Relaxed crystal structures

PdPt3S4 (P42/m), relaxed in r2SCAN+rVV10:
{"group": "P4_2/m", "cell": {"a": 6.417, "c": 6.597}, "sites": [["Pd", "2c", 0, 0.5, 0], ["Pt", "2e", 0, 0, 0.25], ["Pt", "4j", 0.4728, 0.2568, 0], ["S", "8k", 0.1961, 0.3053, 0.2281]]}

Pt7Rh2Te8 (R-3m), relaxed in r2SCAN+rVV10:
{"group": "R-3m", "cell": {"a": 7.973, "c": 20.58}, "sites": [["Pt", "3b", 0, 0, 0.5], ["Rh", "6c", 0, 0, 0.3666], ["Pt", "18h", 0.5062, 0.4938, 0.3706], ["Te", "6c", 0, 0, 0.1038], ["Te", "18h", 0.4991, 0.5009, 0.0905]]}

Pt7Rh2Te8 (R3m), relaxed in r2SCAN+rVV10:
{"group": "R3m", "cell": {"a": 7.93, "c": 20.604}, "sites": [["Rh", "3a", 0, 0, 0.5], ["Rh", "3a", 0, 0, 0.3663], ["Pt", "3a", 0, 0, 0.6355], ["Pt", "9b", 0.5045, 0.4955, 0.3712], ["Pt", "9b", 0.4943, 0.5057, 0.6292], ["Te", "3a", 0, 0, 0.1032], ["Te", "3a", 0, 0, 0.8962], ["Te", "9b", 0.4961, 0.5039, 0.0932], ["Te", "9b", 0.5001, 0.4999, 0.9066]]}

Pd2Pt5Rh2Te8 (Cm), relaxed in r2SCAN+rVV10:
{"group": "Cm", "cell": {"a": 13.772, "b": 7.937, "c": 8.296, "beta": 123.81}, "sites": [["Pd", "2a", 0, 0, 0], ["Rh", "2a", 0.8675, 0, 0.5971], ["Pd", "2a", 0.134, 0, 0.4075], ["Rh", "2a", 0.3758, 0, 0.6082], ["Pt", "4b", 0.6181, 0.7577, 0.6102], ["Pt", "2a", 0.6253, 0, 0.3895], ["Pt", "4b", 0.8822, 0.7436, 0.3852], ["Te", "2a", 0.5974, 0, 0.8018], ["Te", "2a", 0.3978, 0, 0.1922], ["Te", "2a", 0.091, 0, 0.7746], ["Te", "4b", 0.3431, 0.7517, 0.7676], ["Te", "2a", 0.902, 0, 0.2126], ["Te", "4b", 0.1589, 0.7489, 0.2232]]}

Pd2Pt7Te8 (R3m), relaxed in r2SCAN+rVV10:
{"group": "R3m", "cell": {"a": 7.95, "c": 20.862}, "sites": [["Pd", "3a", 0, 0, 0], ["Pd", "3a", 0, 0, 0.1349], ["Pt", "3a", 0, 0, 0.2713], ["Pt", "9b", 0.162, 0.838, 0.6], ["Pt", "9b", 0.1704, 0.8296, 0.3394], ["Te", "3a", 0, 0, 0.5363], ["Te", "3a", 0, 0, 0.7358], ["Te", "9b", 0.1652, 0.8348, 0.8766], ["Te", "9b", 0.1682, 0.8318, 0.0637]]}

Bi2Pd2Pt7Te6 (Cm), relaxed in r2SCAN+rVV10:
{"group": "Cm", "cell": {"a": 13.898, "b": 8.012, "c": 8.282, "beta": 123.48}, "sites": [["Pd", "2a", 0, 0, 0], ["Pt", "2a", 0.8658, 0, 0.5889], ["Pd", "2a", 0.135, 0, 0.4133], ["Pt", "2a", 0.3715, 0, 0.5968], ["Pt", "4b", 0.6239, 0.7569, 0.6226], ["Pt", "2a", 0.6298, 0, 0.402], ["Pt", "4b", 0.8905, 0.7453, 0.3915], ["Te", "2a", 0.5983, 0, 0.8075], ["Te", "2a", 0.4064, 0, 0.2017], ["Te", "2a", 0.0945, 0, 0.7829], ["Te", "4b", 0.3436, 0.7526, 0.7713], ["Te", "2a", 0.9085, 0, 0.2161], ["Bi", "4b", 0.1606, 0.7472, 0.2158]]}

Pd2Pt7Sb2Te6 (Cm), relaxed in r2SCAN+rVV10:
{"group": "Cm", "cell": {"a": 13.831, "b": 7.935, "c": 8.294, "beta": 124.02}, "sites": [["Pd", "2a", 0, 0, 0], ["Pt", "2a", 0.8533, 0, 0.5854], ["Pd", "2a", 0.1194, 0, 0.4063], ["Pt", "2a", 0.358, 0, 0.5935], ["Pt", "4b", 0.61, 0.7614, 0.6128], ["Pt", "2a", 0.6145, 0, 0.3825], ["Pt", "4b", 0.8726, 0.7461, 0.3797], ["Te", "2a", 0.5861, 0, 0.8046], ["Te", "2a", 0.3885, 0, 0.1885], ["Te", "2a", 0.0831, 0, 0.7724], ["Te", "4b", 0.3344, 0.7522, 0.7755], ["Te", "2a", 0.8898, 0, 0.2], ["Sb", "4b", 0.1514, 0.754, 0.2289]]}

Bi2Pd2Pt7Te6 (Cm), relaxed in r2SCAN+rVV10:
{"group": "Cm", "cell": {"a": 13.887, "b": 8.007, "c": 8.391, "beta": 124.42}, "sites": [["Pd", "2a", 0, 0, 0], ["Pt", "2a", 0.8585, 0, 0.587], ["Pd", "2a", 0.142, 0, 0.4104], ["Pt", "2a", 0.3812, 0, 0.6272], ["Pt", "4b", 0.6161, 0.7623, 0.5953], ["Pt", "2a", 0.6185, 0, 0.367], ["Pt", "4b", 0.8811, 0.7388, 0.3977], ["Te", "2a", 0.6069, 0, 0.799], ["Te", "2a", 0.3928, 0, 0.1972], ["Bi", "2a", 0.0967, 0, 0.7742], ["Te", "4b", 0.342, 0.7473, 0.7769], ["Bi", "2a", 0.9027, 0, 0.2203], ["Te", "4b", 0.1548, 0.7525, 0.213]]}

Bi2Pd2Pt7Te6 (R3m), relaxed in r2SCAN+rVV10:
{"group": "R3m", "cell": {"a": 7.926, "c": 21.024}, "sites": [["Pd", "3a", 0, 0, 0], ["Pd", "3a", 0, 0, 0.1308], ["Pt", "3a", 0, 0, 0.2632], ["Pt", "9b", 0.1642, 0.8358, 0.598], ["Pt", "9b", 0.1678, 0.8322, 0.3337], ["Bi", "3a", 0, 0, 0.5272], ["Bi", "3a", 0, 0, 0.7363], ["Te", "9b", 0.1626, 0.8374, 0.8712], ["Te", "9b", 0.1711, 0.8289, 0.0618]]}
